Relaxed structures: Fm-3m Pb(111) on Pmc21 AlGaN2(010) [wurtzite (10-10)]

3 cells of Pb(111) on 2 of AlGaN2(010), with [11-2] along [10-1]; the film is strained by +3.4% and −3.3% in the plane and +0.3% along its normal. The learned potential PET-MAD placed the film on the substrate, for up to three pairs of terminations. DFT then relaxed up to 6 Å on each side of the interface, with the rest of the substrate held and the rest of the film rigid, and the same atoms of each slab alone.

The interface (Al16Ga16N32Pb15), relaxed in r2SCAN+rVV10:
79
Lattice="3.1415 5.0877 0 -3.1415 5.0877 0 0 0 48" pbc="T T F"
N 0 1.965 7.07
N 0 7.053 7.07
Ga 0 0.17 7.284
Ga 0 5.258 7.284
Al -1.57 7.619 7.833
Al 1.572 7.619 7.833
N -1.57 4.422 7.939
N 1.571 4.422 7.939
N -1.571 6.983 9.674
N 1.57 6.983 9.674
Al -1.571 5.1 9.758
Al 1.571 5.1 9.758
Ga -0.001 2.53 10.602
N 0 4.499 10.584
Ga -0.001 7.618 10.602
N 0 9.587 10.584
Ga 0 0.002 12.442
Ga 0 5.09 12.442
N 0 1.963 12.471
N 0 7.051 12.471
Al -1.571 2.544 13.343
Al 1.571 2.544 13.343
N -1.571 4.433 13.38
N 1.571 4.433 13.38
Al -1.571 5.088 15.145
Al 1.571 5.088 15.145
N -1.571 6.976 15.108
N 1.571 6.976 15.108
Ga 0 2.546 16.046
N 0 4.507 16.017
Ga 0 7.634 16.046
N 0 9.595 16.017
Ga 0 0.002 17.877
N 0 1.963 17.906
Ga 0 5.09 17.877
N 0 7.051 17.906
Al -1.571 2.544 18.778
Al 1.571 2.544 18.778
N -1.571 4.433 18.815
N 1.571 4.433 18.815
N -1.571 6.976 20.543
N 1.571 6.976 20.543
Al -1.571 5.088 20.58
Al 1.571 5.088 20.58
Ga 0 2.546 21.481
N 0 4.507 21.452
Ga 0 7.634 21.481
N 0 9.595 21.452
N 0 1.956 23.331
Ga 0 5.086 23.315
N -0.001 7.046 23.342
Ga 0 10.171 23.311
Al -1.565 2.545 24.199
Al 1.564 2.545 24.2
N -1.572 4.432 24.239
N 1.572 4.431 24.239
Al -1.586 5.066 26.033
Al 1.587 5.065 26.032
N -1.602 6.958 25.979
N 1.596 6.957 25.974
N 0.001 4.522 26.85
Ga -0.001 7.617 26.831
Ga -0.005 2.604 26.901
N 0.001 9.526 26.851
Pb -0.01 5.599 29.058
Pb -0.017 9.318 29.299
Pb -0.067 2.368 29.75
Pb -1.807 5.834 32.321
Pb 1.158 7.577 32.322
Pb 1.292 4.214 32.379
Pb -0.669 4.17 35.124
Pb 2.472 5.866 35.124
Pb -0.669 7.562 35.124
Pb 0.504 2.474 38.05
Pb 0.504 5.866 38.05
Pb 0.504 9.258 38.05
Pb -1.503 2.471 40.803
Pb 1.639 4.167 40.803
Pb -1.503 5.862 40.803

The strained slab of Fm-3m Pb(111) alone (Pb15), relaxed in r2SCAN+rVV10:
15
Lattice="3.1415 5.0877 0 -3.1415 5.0877 0 0 0 25.6" pbc="T T F"
Pb -0.136 2.449 7.297
Pb -0.136 5.841 7.297
Pb -0.136 9.233 7.297
Pb 1.112 4.142 9.933
Pb -2.03 5.838 9.933
Pb 1.112 7.533 9.933
Pb -0.724 4.132 12.792
Pb 2.417 5.828 12.792
Pb -0.724 7.524 12.792
Pb 0.449 2.436 15.717
Pb 0.449 5.827 15.717
Pb 0.449 9.219 15.717
Pb 1.584 4.128 18.471
Pb -1.558 5.824 18.471
Pb 1.584 7.52 18.471
